Relaxed structures from a DFT study of iPr-dad adsorbed on Co/Si-terminated CoSi(100) precovered with 15.4 Si per nm²

They can include metastable forms and reference structures, such as a clean host or a free molecule. Learned potentials proposed many of the starting structures, and made any amorphous part.

A slab (C8Co64H16N2Si88), relaxed in rev-vdW-DF2 with the first 64 atoms held:
178
Lattice="12.4992 0 0 0 12.4992 0 0 0 27.5" pbc="T T F"
Co 0 2.219 6
Co 6.25 2.219 6
Co 3.125 5.344 6
Co 9.374 5.344 6
Co 0 8.469 6
Co 6.25 8.469 6
Co 3.125 11.594 6
Co 9.374 11.594 6
Si 0.983 0 6.055
Si 7.232 0 6.055
Si 4.107 3.125 6.055
Si 10.357 3.125 6.055
Si 0.983 6.25 6.055
Si 7.232 6.25 6.055
Si 4.107 9.374 6.055
Si 10.357 9.374 6.055
Si 4.687 0.58 6.874
Si 10.937 0.58 6.874
Co 2.468 1.562 6.929
Co 8.718 1.562 6.929
Si 1.562 3.704 6.874
Si 7.812 3.704 6.874
Co 5.593 4.687 6.929
Co 11.842 4.687 6.929
Si 4.687 6.829 6.874
Si 10.937 6.829 6.874
Co 2.468 7.812 6.929
Co 8.718 7.812 6.929
Si 1.562 9.954 6.874
Si 7.812 9.954 6.874
Co 5.593 10.937 6.929
Co 11.842 10.937 6.929
Co 4.687 2.468 8.21
Co 10.937 2.468 8.21
Co 1.562 5.593 8.21
Co 7.812 5.593 8.21
Co 4.687 8.718 8.21
Co 10.937 8.718 8.21
Co 1.562 11.842 8.21
Co 7.812 11.842 8.21
Si 0.58 1.562 8.264
Si 6.829 1.562 8.264
Si 3.704 4.687 8.264
Si 9.954 4.687 8.264
Si 0.58 7.812 8.264
Si 6.829 7.812 8.264
Si 3.704 10.937 8.264
Si 9.954 10.937 8.264
Co 5.344 0 9.138
Co 11.594 0 9.138
Si 3.125 0.983 9.084
Si 9.374 0.983 9.084
Co 2.219 3.125 9.138
Co 8.469 3.125 9.138
Si 0 4.107 9.084
Si 6.25 4.107 9.084
Co 5.344 6.25 9.138
Co 11.594 6.25 9.138
Si 3.125 7.232 9.084
Si 9.374 7.232 9.084
Co 2.219 9.374 9.138
Co 8.469 9.374 9.138
Si 0 10.357 9.084
Si 6.25 10.357 9.084
Si 7.227 0.009 10.447
Co 0.006 2.211 10.448
Co 6.237 2.216 10.435
Co 3.126 5.325 10.447
Co 9.374 5.326 10.425
Co 0.016 8.456 10.433
Co 6.24 8.452 10.415
Co 3.13 11.605 10.444
Co 9.373 11.581 10.411
Si 0.99 0.013 10.495
Si 4.105 3.126 10.529
Si 10.367 3.121 10.471
Si 0.993 6.242 10.491
Si 7.232 6.235 10.47
Si 4.111 9.388 10.476
Si 10.371 9.367 10.467
Si 4.688 0.603 11.33
Si 10.945 0.554 11.287
Co 8.731 1.564 11.295
Si 1.567 3.699 11.323
Si 7.815 3.7 11.29
Co 11.853 4.688 11.35
Si 4.686 6.823 11.302
Si 10.947 6.819 11.275
Co 2.486 7.836 11.328
Co 8.737 7.794 11.287
Si 7.805 9.94 11.258
Si 1.566 9.969 11.303
Co 5.593 10.951 11.325
Co 2.474 1.578 11.396
Co 5.601 4.694 11.374
Co 11.853 10.93 11.351
Co 10.995 8.664 12.649
Co 7.802 11.844 12.578
Si 6.847 1.55 12.703
Co 10.94 2.421 12.65
Si 9.955 4.653 12.701
Co 1.553 5.573 12.69
Co 7.837 5.576 12.685
Si 0.624 7.767 12.741
Si 6.844 7.771 12.686
Co 4.721 8.706 12.657
Si 9.931 10.845 12.688
Co 1.594 11.842 12.698
Si 0.558 1.5 12.814
Co 4.752 2.49 12.782
Si 3.706 4.665 12.819
Si 3.749 10.916 12.756
Si 9.387 0.866 13.378
Si 3.102 7.192 13.422
Si 9.371 7.179 13.414
Co 8.458 9.271 13.44
Si 6.315 10.315 13.432
Si 3.157 0.958 13.511
Co 8.521 2.987 13.546
Si 6.328 4.114 13.491
Si 12.464 4.055 13.511
Si 12.497 10.265 13.484
Co 11.502 6.205 13.612
Co 5.271 6.257 13.62
Co 2.199 9.385 13.614
Co 11.448 12.338 13.636
Co 5.33 12.431 13.612
Co 2.137 3.103 13.735
Si 7.575 12.283 14.888
Si 10.527 2.823 15.011
Si 11.578 8.26 15.002
Si 5.413 8.68 14.974
Si 2.006 11.441 15.036
Si 8.07 5.834 15.101
Si 5.421 2.791 15.263
Si 1.999 4.814 15.417
Si 10.372 5.131 15.445
Si 7.716 8.194 15.438
Si 9.952 11.864 15.386
Si 0.13 0.259 15.53
Si 7.646 2.083 15.471
Si 0.591 2.573 15.488
Si 3.888 6.175 15.526
Si 9.606 9.521 15.483
Si 3.133 8.405 15.614
Si 4.018 12.484 15.61
Si 3.202 2.292 15.807
Si 5.919 5.089 15.81
Si 5.85 11.023 15.846
Si 12.437 6.165 15.878
Si 1.054 9.413 15.857
C 10.036 1.923 16.718
C 10.368 0.414 16.928
N 8.624 2.224 16.922
N 11.794 0.12 17.064
H 10.653 2.498 17.443
Si 1.787 3.408 17.377
H 9.8 0.054 17.806
H 6.089 2.84 18.042
H 11.968 10.12 18.135
H 6.491 1.102 18.197
H 7.936 4.589 18.236
H 0.945 12.135 18.203
C 8.216 2.437 18.325
C 12.358 12.256 18.374
C 6.742 2.114 18.554
H 9.613 4.101 18.602
C 8.554 3.859 18.784
H 8.809 1.728 18.937
C 11.801 10.918 18.875
H 0.077 1.813 19.074
H 10.719 10.985 19.072
C 12.149 0.859 19.416
H 11.077 1.007 19.621
H 6.512 2.169 19.628
H 12.292 10.625 19.815
H 8.359 3.978 19.861
H 0.134 0.584 20.365

A slab (C8Co64H16N2Si88), relaxed in rev-vdW-DF2 with the first 64 atoms held:
178
Lattice="12.4992 0 0 0 12.4992 0 0 0 27.5" pbc="T T F"
Co 0 2.219 6
Co 6.25 2.219 6
Co 3.125 5.344 6
Co 9.374 5.344 6
Co 0 8.469 6
Co 6.25 8.469 6
Co 3.125 11.594 6
Co 9.374 11.594 6
Si 0.983 0 6.055
Si 7.232 0 6.055
Si 4.107 3.125 6.055
Si 10.357 3.125 6.055
Si 0.983 6.25 6.055
Si 7.232 6.25 6.055
Si 4.107 9.374 6.055
Si 10.357 9.374 6.055
Si 4.687 0.58 6.874
Si 10.937 0.58 6.874
Co 2.468 1.562 6.929
Co 8.718 1.562 6.929
Si 1.562 3.704 6.874
Si 7.812 3.704 6.874
Co 5.593 4.687 6.929
Co 11.842 4.687 6.929
Si 4.687 6.829 6.874
Si 10.937 6.829 6.874
Co 2.468 7.812 6.929
Co 8.718 7.812 6.929
Si 1.562 9.954 6.874
Si 7.812 9.954 6.874
Co 5.593 10.937 6.929
Co 11.842 10.937 6.929
Co 4.687 2.468 8.21
Co 10.937 2.468 8.21
Co 1.562 5.593 8.21
Co 7.812 5.593 8.21
Co 4.687 8.718 8.21
Co 10.937 8.718 8.21
Co 1.562 11.842 8.21
Co 7.812 11.842 8.21
Si 0.58 1.562 8.264
Si 6.829 1.562 8.264
Si 3.704 4.687 8.264
Si 9.954 4.687 8.264
Si 0.58 7.812 8.264
Si 6.829 7.812 8.264
Si 3.704 10.937 8.264
Si 9.954 10.937 8.264
Co 5.344 0 9.138
Co 11.594 0 9.138
Si 3.125 0.983 9.084
Si 9.374 0.983 9.084
Co 2.219 3.125 9.138
Co 8.469 3.125 9.138
Si 0 4.107 9.084
Si 6.25 4.107 9.084
Co 5.344 6.25 9.138
Co 11.594 6.25 9.138
Si 3.125 7.232 9.084
Si 9.374 7.232 9.084
Co 2.219 9.374 9.138
Co 8.469 9.374 9.138
Si 0 10.357 9.084
Si 6.25 10.357 9.084
Co -0.001 2.211 10.428
Co 6.249 2.211 10.418
Co 3.117 5.342 10.43
Co 9.381 5.334 10.447
Co 0.004 8.45 10.435
Co 6.248 8.468 10.416
Co 3.112 11.573 10.43
Co 9.379 11.595 10.438
Si 7.235 0.009 10.478
Si 4.11 3.136 10.469
Si 10.36 3.127 10.5
Si 0.985 6.243 10.505
Si 7.238 6.243 10.477
Si 4.11 9.375 10.493
Si 10.364 9.371 10.49
Si 0.974 12.485 10.47
Si 4.689 0.573 11.287
Si 10.94 0.57 11.305
Co 2.477 1.561 11.276
Co 8.72 1.562 11.343
Si 1.564 3.724 11.288
Si 7.811 3.705 11.292
Co 5.607 4.684 11.308
Si 4.694 6.831 11.284
Si 10.953 6.808 11.314
Co 8.742 7.807 11.307
Si 1.569 9.929 11.3
Si 7.818 9.973 11.27
Co 5.598 10.95 11.331
Co 11.847 4.686 11.407
Co 2.505 7.793 11.361
Co 11.826 10.933 11.38
Co 4.687 2.482 12.613
Si 0.617 1.51 12.706
Co 10.982 2.407 12.69
Co 7.815 5.591 12.681
Si 0.616 7.754 12.748
Si 6.848 7.795 12.693
Co 4.73 8.713 12.687
Co 10.987 8.655 12.69
Co 1.55 11.816 12.659
Co 7.817 11.891 12.676
Si 6.776 1.557 12.752
Si 9.954 4.634 12.811
Si 3.73 4.673 12.77
Co 1.592 5.596 12.756
Si 3.708 10.882 12.755
Si 9.954 10.918 12.803
Si 3.13 0.899 13.344
Si 9.376 7.175 13.433
Co 8.445 9.308 13.44
Si 6.3 10.331 13.424
Si 9.396 0.925 13.483
Co 2.239 3.023 13.46
Co 8.422 3.035 13.51
Si 0.064 3.975 13.499
Si 6.255 4.009 13.466
Co 5.368 6.167 13.463
Si 3.22 7.125 13.509
Co 2.194 9.273 13.548
Si 0.027 10.236 13.461
Co 5.236 12.441 13.603
Co 11.528 6.165 13.726
Co 11.585 12.427 13.708
Si 7.391 0.039 14.937
Si 11.594 2.19 15.046
Si 1.469 11.825 15.039
Si 1.27 5.567 15.125
Si 7.643 6.152 15.055
Si 11.484 8.559 15.101
Si 5.255 9.008 15.136
Si 3.453 2.45 15.321
Si 7.542 8.449 15.446
Si 7.409 2.331 15.483
Si 10.03 5.524 15.465
Si 9.475 9.713 15.48
Si 10.071 11.998 15.497
Si 3.711 0.109 15.582
Si 9.555 3.231 15.565
Si 5.371 5.52 15.603
Si 1.207 3.263 15.654
Si 3.068 8.357 15.655
Si 1.114 9.603 15.698
Si 5.615 11.289 15.831
Si 12.163 0.297 16.286
Si 5.411 3.344 16.316
Si 11.945 6.601 16.294
Si 3.252 6.096 16.437
H 5.925 1.265 17.859
H 1.099 5.388 18.027
N 5.356 3.249 18.07
N 3.17 5.452 18.058
C 5.786 1.971 18.701
H 7.892 2.528 18.781
C 1.882 5.411 18.804
C 5.243 4.365 18.898
C 4.336 5.371 18.866
H 3.744 1.296 19.018
H 1.915 3.246 18.974
H 1.736 7.573 19.031
C 7.127 2.076 19.43
C 4.676 1.413 19.59
C 1.762 4.125 19.618
H 4.485 6.172 19.602
H 7.469 1.071 19.715
H 6.009 4.449 19.68
C 1.659 6.666 19.651
H 4.964 0.431 19.994
H 0.759 4.058 20.066
H 0.656 6.645 20.101
H 4.478 2.091 20.435
H 7.05 2.67 20.353
H 2.505 4.095 20.43
H 2.392 6.736 20.469

A slab (C8Co64H16N2Si88), relaxed in rev-vdW-DF2 with the first 64 atoms held:
178
Lattice="12.4992 0 0 0 12.4992 0 0 0 27.5" pbc="T T F"
Co 0 2.219 6
Co 6.25 2.219 6
Co 3.125 5.344 6
Co 9.374 5.344 6
Co 0 8.469 6
Co 6.25 8.469 6
Co 3.125 11.594 6
Co 9.374 11.594 6
Si 0.983 0 6.055
Si 7.232 0 6.055
Si 4.107 3.125 6.055
Si 10.357 3.125 6.055
Si 0.983 6.25 6.055
Si 7.232 6.25 6.055
Si 4.107 9.374 6.055
Si 10.357 9.374 6.055
Si 4.687 0.58 6.874
Si 10.937 0.58 6.874
Co 2.468 1.562 6.929
Co 8.718 1.562 6.929
Si 1.562 3.704 6.874
Si 7.812 3.704 6.874
Co 5.593 4.687 6.929
Co 11.842 4.687 6.929
Si 4.687 6.829 6.874
Si 10.937 6.829 6.874
Co 2.468 7.812 6.929
Co 8.718 7.812 6.929
Si 1.562 9.954 6.874
Si 7.812 9.954 6.874
Co 5.593 10.937 6.929
Co 11.842 10.937 6.929
Co 4.687 2.468 8.21
Co 10.937 2.468 8.21
Co 1.562 5.593 8.21
Co 7.812 5.593 8.21
Co 4.687 8.718 8.21
Co 10.937 8.718 8.21
Co 1.562 11.842 8.21
Co 7.812 11.842 8.21
Si 0.58 1.562 8.264
Si 6.829 1.562 8.264
Si 3.704 4.687 8.264
Si 9.954 4.687 8.264
Si 0.58 7.812 8.264
Si 6.829 7.812 8.264
Si 3.704 10.937 8.264
Si 9.954 10.937 8.264
Co 5.344 0 9.138
Co 11.594 0 9.138
Si 3.125 0.983 9.084
Si 9.374 0.983 9.084
Co 2.219 3.125 9.138
Co 8.469 3.125 9.138
Si 0 4.107 9.084
Si 6.25 4.107 9.084
Co 5.344 6.25 9.138
Co 11.594 6.25 9.138
Si 3.125 7.232 9.084
Si 9.374 7.232 9.084
Co 2.219 9.374 9.138
Co 8.469 9.374 9.138
Si 0 10.357 9.084
Si 6.25 10.357 9.084
Co 0.012 2.212 10.431
Co 6.243 2.193 10.419
Co 3.142 5.343 10.44
Co 9.379 5.336 10.422
Si 7.228 6.263 10.45
Co 0.006 8.451 10.444
Co 6.237 8.471 10.439
Co 9.362 11.573 10.444
Si 0.997 0.008 10.472
Si 4.117 3.126 10.471
Si 10.369 3.134 10.466
Si 1.003 6.23 10.454
Si 4.114 9.383 10.532
Si 10.357 9.374 10.481
Co 3.127 11.573 10.454
Si 7.228 12.481 10.484
Si 4.681 0.565 11.313
Si 10.932 0.595 11.273
Co 2.483 1.577 11.341
Co 8.734 1.552 11.297
Si 1.565 3.706 11.296
Si 7.808 3.694 11.258
Co 5.611 4.69 11.316
Si 10.929 6.826 11.269
Si 4.709 6.852 11.324
Co 8.716 7.82 11.304
Si 1.565 9.961 11.313
Si 7.81 9.953 11.314
Co 11.838 10.974 11.312
Co 11.846 4.701 11.366
Co 2.51 7.829 11.355
Co 5.604 10.943 11.401
Co 10.991 2.445 12.645
Co 7.81 5.602 12.588
Si 0.598 7.671 12.592
Si 6.837 1.514 12.695
Si 0.615 1.553 12.736
Co 4.72 2.444 12.653
Si 3.762 4.63 12.727
Si 9.941 4.628 12.714
Co 1.59 5.563 12.666
Si 6.83 7.811 12.727
Co 10.964 8.673 12.662
Si 9.936 10.908 12.722
Co 1.57 11.843 12.705
Co 7.817 11.827 12.739
Co 4.718 8.746 12.815
Si 3.7 10.901 12.825
Si 9.359 0.956 13.421
Co 8.454 3.045 13.442
Si 6.319 4.052 13.434
Si 3.156 7.146 13.447
Si 9.376 7.122 13.382
Si 12.422 10.434 13.387
Si 3.101 0.962 13.466
Si 12.493 4.039 13.508
Si 6.304 10.351 13.542
Co 2.196 3.145 13.636
Co 5.327 6.148 13.563
Co 8.525 9.226 13.603
Co 5.233 0.015 13.675
Co 11.478 0.01 13.654
Co 2.016 9.342 13.741
Co 11.468 6.162 13.766
Si 12.443 8.388 14.746
Si 7.506 6.074 14.88
Si 11.518 2.11 14.999
Si 5.395 2.414 14.966
Si 2.077 5.171 14.969
Si 1.698 11.452 15.075
Si 8.088 12.131 15.141
Si 10.226 9.171 15.175
Si 7.709 1.982 15.438
Si 9.859 5.677 15.423
Si 9.557 3.343 15.516
Si 7.582 8.329 15.526
Si 5.45 9.24 15.466
Si 10.399 11.477 15.493
Si 4.08 6.181 15.571
Si 3.296 8.431 15.585
Si 3.774 12.429 15.611
Si 3.133 2.188 15.667
Si 0.122 6.18 15.726
Si 1.026 3.18 15.87
Si 5.893 4.723 15.9
Si 5.893 11.505 15.859
Si 12.331 0.146 16.12
Si 1.355 9.43 16.37
C 9.919 8.19 16.872
C 10.296 6.673 16.993
N 8.493 8.46 17.029
N 11.723 6.375 17.205
H 10.52 8.754 17.614
H 9.706 6.258 17.83
H 8.372 10.998 18.035
H 1.649 5.395 18.106
H 6.863 9.034 18.15
H 1.595 7.172 18.309
C 7.944 8.881 18.329
H 12.065 4.001 18.601
C 12.174 6.17 18.593
C 1.197 6.218 18.685
C 8.528 10.218 18.795
H 9.609 10.141 18.994
H 10.541 4.785 19.089
H 7.652 6.848 19.067
C 11.637 4.85 19.159
H 11.76 7.008 19.189
C 8.094 7.798 19.402
H 9.155 7.627 19.643
H 1.514 6.098 19.731
H 8.043 10.542 19.728
H 11.913 4.745 20.219
H 7.589 8.108 20.329

A slab (C8Co64H16N2Si88), relaxed in rev-vdW-DF2 with the first 64 atoms held:
178
Lattice="12.4992 0 0 0 12.4992 0 0 0 27.5" pbc="T T F"
Co 0 2.219 6
Co 6.25 2.219 6
Co 3.125 5.344 6
Co 9.374 5.344 6
Co 0 8.469 6
Co 6.25 8.469 6
Co 3.125 11.594 6
Co 9.374 11.594 6
Si 0.983 0 6.055
Si 7.232 0 6.055
Si 4.107 3.125 6.055
Si 10.357 3.125 6.055
Si 0.983 6.25 6.055
Si 7.232 6.25 6.055
Si 4.107 9.374 6.055
Si 10.357 9.374 6.055
Si 4.687 0.58 6.874
Si 10.937 0.58 6.874
Co 2.468 1.562 6.929
Co 8.718 1.562 6.929
Si 1.562 3.704 6.874
Si 7.812 3.704 6.874
Co 5.593 4.687 6.929
Co 11.842 4.687 6.929
Si 4.687 6.829 6.874
Si 10.937 6.829 6.874
Co 2.468 7.812 6.929
Co 8.718 7.812 6.929
Si 1.562 9.954 6.874
Si 7.812 9.954 6.874
Co 5.593 10.937 6.929
Co 11.842 10.937 6.929
Co 4.687 2.468 8.21
Co 10.937 2.468 8.21
Co 1.562 5.593 8.21
Co 7.812 5.593 8.21
Co 4.687 8.718 8.21
Co 10.937 8.718 8.21
Co 1.562 11.842 8.21
Co 7.812 11.842 8.21
Si 0.58 1.562 8.264
Si 6.829 1.562 8.264
Si 3.704 4.687 8.264
Si 9.954 4.687 8.264
Si 0.58 7.812 8.264
Si 6.829 7.812 8.264
Si 3.704 10.937 8.264
Si 9.954 10.937 8.264
Co 5.344 0 9.138
Co 11.594 0 9.138
Si 3.125 0.983 9.084
Si 9.374 0.983 9.084
Co 2.219 3.125 9.138
Co 8.469 3.125 9.138
Si 0 4.107 9.084
Si 6.25 4.107 9.084
Co 5.344 6.25 9.138
Co 11.594 6.25 9.138
Si 3.125 7.232 9.084
Si 9.374 7.232 9.084
Co 2.219 9.374 9.138
Co 8.469 9.374 9.138
Si 0 10.357 9.084
Si 6.25 10.357 9.084
Co 6.255 2.218 10.426
Co 12.493 2.207 10.423
Co 3.121 5.334 10.416
Co 9.375 5.338 10.448
Co 6.264 8.466 10.416
Co 12.498 8.462 10.423
Co 3.13 11.586 10.425
Si 4.119 3.133 10.474
Si 10.355 3.13 10.502
Si 0.975 6.241 10.471
Si 7.237 6.251 10.499
Si 4.12 9.385 10.474
Si 10.357 9.38 10.499
Co 9.369 11.593 10.456
Si 0.979 12.488 10.468
Si 7.23 12.494 10.502
Si 4.709 0.575 11.29
Si 10.943 0.577 11.305
Co 2.481 1.556 11.274
Co 8.716 1.561 11.346
Si 1.556 3.706 11.269
Si 7.813 3.723 11.306
Co 5.614 4.696 11.348
Si 4.704 6.812 11.276
Si 10.95 6.822 11.301
Co 2.478 7.8 11.284
Co 8.728 7.806 11.331
Si 1.569 9.954 11.276
Si 7.812 9.956 11.314
Co 11.83 4.69 11.396
Co 5.616 10.928 11.356
Co 11.832 10.943 11.39
Co 4.7 2.487 12.634
Co 4.7 8.665 12.581
Si 0.623 1.524 12.706
Co 10.999 2.429 12.699
Si 3.712 4.655 12.719
Co 1.565 5.581 12.658
Co 7.804 5.63 12.741
Si 0.63 7.774 12.715
Co 11.018 8.674 12.687
Co 1.567 11.832 12.659
Co 7.786 11.851 12.746
Si 6.796 1.554 12.78
Si 9.96 4.66 12.821
Si 6.809 7.802 12.803
Si 3.737 10.888 12.771
Si 9.959 10.908 12.814
Si 3.151 0.888 13.331
Si 9.415 0.933 13.444
Co 2.256 3.032 13.44
Si 3.14 7.14 13.371
Si 9.429 7.178 13.423
Co 8.441 3.058 13.508
Si 0.084 4.006 13.501
Si 6.275 4.005 13.51
Co 2.258 9.279 13.46
Co 8.493 9.281 13.484
Si 0.078 10.258 13.483
Co 5.241 12.451 13.543
Co 5.232 6.122 13.627
Si 6.25 10.259 13.551
Co 11.579 6.201 13.716
Co 11.579 12.446 13.692
Si 7.633 12.474 15.004
Si 11.66 2.268 15.07
Si 1.444 5.614 15.067
Si 7.812 6.213 15.126
Si 11.631 8.515 15.079
Si 1.484 11.84 15.064
Si 3.567 2.448 15.22
Si 3.452 8.73 15.351
Si 3.779 0.099 15.54
Si 7.537 2.267 15.525
Si 9.61 3.312 15.514
Si 10.195 5.585 15.503
Si 7.624 8.504 15.541
Si 9.621 9.647 15.488
Si 10.142 11.937 15.482
Si 3.729 6.418 15.633
Si 1.339 3.323 15.653
Si 5.761 5.285 15.749
Si 1.271 9.581 15.673
Si 5.584 9.649 15.752
Si 12.182 0.347 16.274
Si 12.162 6.608 16.319
Si 5.5 3.102 16.446
Si 5.837 11.859 16.394
H 8.151 12.091 17.775
N 6.157 0.163 17.91
H 2.948 4.655 18.097
N 5.137 3.016 18.18
H 5.405 5.072 18.326
H 8.123 1.936 18.584
C 7.452 12.366 18.589
C 5.085 0.598 18.731
C 4.669 1.879 18.835
C 4.927 4.287 18.937
H 6.96 10.281 19.003
C 3.449 4.657 19.078
C 8.007 1.102 19.292
H 4.556 12.351 19.338
H 3.857 2.059 19.548
H 3.355 5.665 19.51
C 7.338 11.168 19.536
H 8.992 0.877 19.727
H 2.907 3.963 19.737
H 8.323 10.92 19.958
H 7.335 1.422 20.103
H 6.723 4.028 20.134
C 5.656 4.249 20.279
H 6.657 11.391 20.372
H 5.565 5.222 20.783
H 5.234 3.482 20.946

A slab (Co64Si88), relaxed in rev-vdW-DF2 with the first 64 atoms held:
152
Lattice="12.4992 0 0 0 12.4992 0 0 0 27.5" pbc="T T F"
Co 0 2.219 6
Co 6.25 2.219 6
Co 3.125 5.344 6
Co 9.374 5.344 6
Co 0 8.469 6
Co 6.25 8.469 6
Co 3.125 11.594 6
Co 9.374 11.594 6
Si 0.983 0 6.055
Si 7.232 0 6.055
Si 4.107 3.125 6.055
Si 10.357 3.125 6.055
Si 0.983 6.25 6.055
Si 7.232 6.25 6.055
Si 4.107 9.374 6.055
Si 10.357 9.374 6.055
Si 4.687 0.58 6.874
Si 10.937 0.58 6.874
Co 2.468 1.562 6.929
Co 8.718 1.562 6.929
Si 1.562 3.704 6.874
Si 7.812 3.704 6.874
Co 5.593 4.687 6.929
Co 11.842 4.687 6.929
Si 4.687 6.829 6.874
Si 10.937 6.829 6.874
Co 2.468 7.812 6.929
Co 8.718 7.812 6.929
Si 1.562 9.954 6.874
Si 7.812 9.954 6.874
Co 5.593 10.937 6.929
Co 11.842 10.937 6.929
Co 4.687 2.468 8.21
Co 10.937 2.468 8.21
Co 1.562 5.593 8.21
Co 7.812 5.593 8.21
Co 4.687 8.718 8.21
Co 10.937 8.718 8.21
Co 1.562 11.842 8.21
Co 7.812 11.842 8.21
Si 0.58 1.562 8.264
Si 6.829 1.562 8.264
Si 3.704 4.687 8.264
Si 9.954 4.687 8.264
Si 0.58 7.812 8.264
Si 6.829 7.812 8.264
Si 3.704 10.937 8.264
Si 9.954 10.937 8.264
Co 5.344 0 9.138
Co 11.594 0 9.138
Si 3.125 0.983 9.084
Si 9.374 0.983 9.084
Co 2.219 3.125 9.138
Co 8.469 3.125 9.138
Si 0 4.107 9.084
Si 6.25 4.107 9.084
Co 5.344 6.25 9.138
Co 11.594 6.25 9.138
Si 3.125 7.232 9.084
Si 9.374 7.232 9.084
Co 2.219 9.374 9.138
Co 8.469 9.374 9.138
Si 0 10.357 9.084
Si 6.25 10.357 9.084
Co 0.003 2.207 10.426
Co 6.245 2.214 10.43
Co 3.125 5.339 10.436
Co 9.376 5.33 10.437
Co 0.003 8.457 10.426
Co 6.246 8.464 10.431
Co 3.124 11.588 10.436
Co 9.376 11.578 10.438
Si 7.234 0.001 10.475
Si 4.117 3.139 10.491
Si 10.361 3.121 10.48
Si 0.984 6.248 10.472
Si 7.235 6.252 10.474
Si 4.118 9.388 10.494
Si 10.361 9.371 10.481
Si 0.984 12.496 10.474
Si 4.692 0.591 11.309
Si 10.944 0.558 11.287
Co 2.492 1.569 11.308
Co 8.731 1.552 11.312
Si 1.567 3.707 11.288
Si 7.815 3.705 11.285
Co 5.602 4.712 11.346
Si 4.695 6.842 11.31
Si 10.946 6.807 11.287
Co 2.494 7.818 11.307
Co 8.731 7.801 11.314
Si 1.568 9.957 11.289
Si 7.815 9.953 11.288
Co 5.602 10.962 11.349
Co 11.835 4.685 11.373
Co 11.834 10.935 11.376
Si 0.611 1.51 12.711
Si 6.828 1.536 12.743
Co 10.982 2.393 12.658
Co 4.728 2.482 12.699
Co 1.558 5.589 12.673
Co 7.822 5.608 12.677
Si 0.613 7.759 12.71
Si 6.829 7.785 12.748
Co 10.983 8.642 12.657
Co 4.731 8.733 12.706
Co 1.556 11.839 12.677
Co 7.819 11.857 12.681
Si 9.956 4.626 12.781
Si 3.713 4.665 12.763
Si 3.712 10.915 12.765
Si 9.954 10.875 12.783
Si 3.119 0.944 13.41
Si 9.396 0.904 13.421
Si 6.296 4.115 13.45
Si 3.122 7.192 13.407
Si 9.401 7.151 13.423
Co 8.451 3.02 13.476
Co 2.186 3.062 13.531
Si 0.019 3.973 13.452
Co 2.187 9.307 13.529
Co 8.456 9.264 13.483
Si 0.02 10.222 13.456
Si 6.296 10.366 13.455
Co 5.233 6.215 13.647
Co 11.548 6.152 13.695
Co 11.541 12.402 13.699
Co 5.229 12.473 13.65
Si 11.559 2.106 15.018
Si 1.493 5.436 15.033
Si 7.75 6.034 15.037
Si 11.564 8.354 15.013
Si 1.481 11.692 15.038
Si 5.356 2.732 15.135
Si 7.768 12.281 15.05
Si 5.356 9.012 15.161
Si 7.58 2.069 15.481
Si 9.576 3.23 15.513
Si 10.164 5.494 15.485
Si 7.573 8.318 15.481
Si 9.579 9.46 15.53
Si 10.164 11.723 15.489
Si 3.121 2.219 15.581
Si 3.724 6.173 15.564
Si 3.124 8.466 15.579
Si 3.713 12.426 15.57
Si 1.058 3.25 15.742
Si 1.06 9.501 15.739
Si 5.756 5.022 15.832
Si 5.754 11.298 15.836
Si 12.173 0.218 16.265
Si 12.186 6.468 16.259
